Relaxed point defects in I3Cs5Te2Cd4As2 (P4/mmm)

Each is one defect in a periodic cell, named by the atoms that it adds and removes. Nearby atoms may have rearranged, and its site needn't be the most stable one. Unless it was free, the lattice is the bulk crystal's, which may come from another functional.

One I vacancy (As10Cd20Cs25I14Te10, charge +1), relaxed in r2SCAN+rVV10:
79
Lattice="9.0742 4.5371 0 -4.5371 9.0742 0 4.5371 0 29.1415" pbc="T T T"
I 0.003 0.002 0.004
I -0.001 4.536 0.009
I 4.533 4.536 0.001
I 0.006 9.073 0.007
I 4.54 9.072 -0.002
Cs 2.272 2.267 2.207
Cs -2.259 6.802 2.224
Cs 2.268 6.803 2.221
Cs 6.808 6.797 2.222
Cs 2.272 11.347 2.222
Te 4.542 9.071 4.449
Te 0.021 4.521 4.492
Te 4.529 4.515 4.493
Te 9.094 4.552 4.49
Te -0.015 9.085 4.495
Cd 2.275 4.523 6.447
Cd 6.811 4.535 6.395
Cd 0.005 6.802 6.404
Cd 4.542 6.811 6.391
Cd -2.267 9.083 6.447
Cd 2.28 9.072 6.388
Cd 6.804 9.072 6.386
Cd 4.541 11.333 6.391
Cd 0.016 2.269 6.451
Cd 4.529 2.262 6.452
As 2.284 6.811 7.89
As 6.803 6.813 7.887
As 2.28 11.331 7.888
As 6.799 11.332 7.889
As 2.273 2.266 7.976
Cs 8.987 4.454 9.927
Cs -0.078 4.623 9.93
Cs 4.635 4.614 9.931
Cs 0.086 8.981 9.932
Cs 4.541 9.071 10.037
I 2.31 6.583 12.302
I 7.022 6.84 12.304
I 2.059 11.289 12.3
I 6.768 11.559 12.305
Cs 4.538 9.068 14.571
Cs 8.958 4.436 14.678
Cs 4.654 4.626 14.672
Cs 0.095 8.95 14.675
Cs 8.976 9.186 14.676
I 2.268 2.262 16.565
I 6.788 2.223 16.873
I 2.3 6.782 16.867
I 6.826 6.836 16.871
I 6.771 11.355 16.87
Cs 4.532 4.52 19.146
Cs 9.076 4.548 19.145
Cs -0.014 9.073 19.145
Cs 9.087 9.068 19.144
Cs 4.535 9.07 19.159
As 2.268 2.267 21.224
As 6.806 2.268 21.233
As 2.267 6.805 21.233
As 6.803 6.802 21.232
As 6.805 11.34 21.231
Cd 4.537 2.268 22.709
Cd 2.267 4.536 22.714
Cd 6.804 4.535 22.719
Cd 11.342 4.535 22.713
Cd 4.535 6.803 22.714
Cd 9.072 6.803 22.708
Cd 2.267 9.073 22.718
Cd 6.803 9.072 22.716
Cd 4.537 11.341 22.714
Cd 9.072 11.342 22.712
Te 4.532 4.533 24.66
Te 9.077 4.538 24.657
Te -0.004 9.076 24.657
Te 4.535 9.072 24.66
Te 9.073 9.071 24.656
Cs 6.805 2.267 26.874
Cs 2.269 6.806 26.872
Cs 6.804 6.806 26.873
Cs 11.343 6.803 26.878
Cs 6.807 11.34 26.875

One I vacancy (As10Cd20Cs25I14Te10, atomic moments summing to 0.4 μB), relaxed in r2SCAN+rVV10:
79
Lattice="9.0742 4.5371 0 -4.5371 9.0742 0 4.5371 0 29.1415" pbc="T T T"
Cs 2.271 2.267 2.24
Cs -2.26 6.804 2.263
Cs 2.266 6.8 2.26
Cs 6.805 6.798 2.263
Cs 2.274 11.35 2.257
Te 4.537 9.075 4.433
Te 0.02 4.517 4.473
Te 4.531 4.513 4.472
Te 9.086 4.563 4.469
Te -0.014 9.09 4.47
Cd 4.537 11.341 6.348
Cd 0.015 2.273 6.418
Cd 4.528 2.259 6.414
Cd 6.807 4.541 6.402
Cd 0.003 6.805 6.359
Cd 4.539 6.811 6.351
Cd -2.27 9.087 6.447
Cd 2.279 9.077 6.397
Cd 6.799 9.072 6.389
Cd 2.277 4.524 6.454
As 2.281 6.815 7.856
As 6.8 6.814 7.857
As 2.277 11.34 7.858
As 6.796 11.333 7.85
As 2.272 2.267 7.95
Cs 8.996 4.472 9.866
Cs -0.077 4.616 9.864
Cs 4.623 4.605 9.87
Cs 0.074 8.993 9.868
Cs 4.537 9.075 9.954
I 2.307 6.584 12.3
I 7.021 6.84 12.298
I 2.054 11.29 12.294
I 6.759 11.552 12.303
Cs 4.534 9.062 14.543
Cs 8.955 4.429 14.66
Cs 4.653 4.623 14.651
Cs 0.093 8.939 14.658
Cs 8.974 9.183 14.66
I 2.267 2.259 16.571
I 6.788 2.216 16.885
I 2.309 6.778 16.884
I 6.818 6.833 16.884
I 6.77 11.348 16.883
Cs 4.534 4.519 19.157
Cs 9.074 4.543 19.157
Cs -0.013 9.069 19.158
Cs 4.533 9.066 19.169
Cs 9.082 9.065 19.159
As 2.267 2.266 21.229
As 6.806 2.266 21.24
As 2.267 6.804 21.241
As 6.802 6.801 21.241
As 6.804 11.338 21.239
Cd 4.536 2.267 22.722
Cd 2.267 4.535 22.704
Cd 6.804 4.534 22.711
Cd 11.341 4.534 22.703
Cd 4.535 6.802 22.73
Cd 9.073 6.802 22.722
Cd 2.267 9.072 22.711
Cd 6.803 9.071 22.709
Cd 4.536 11.34 22.73
Cd 9.072 11.342 22.728
Te 4.532 4.53 24.659
Te 9.078 4.538 24.658
Te -0.005 9.075 24.658
Te 4.535 9.071 24.662
Te 9.075 9.069 24.656
Cs 6.806 2.266 26.882
Cs 2.267 6.805 26.882
Cs 6.804 6.803 26.882
Cs 11.34 6.803 26.886
Cs 6.808 11.339 26.882
I 4.536 4.536 29.134
I 9.074 4.536 29.13
I 0.001 9.071 29.135
I 4.548 9.074 29.135
I 9.076 9.073 29.129
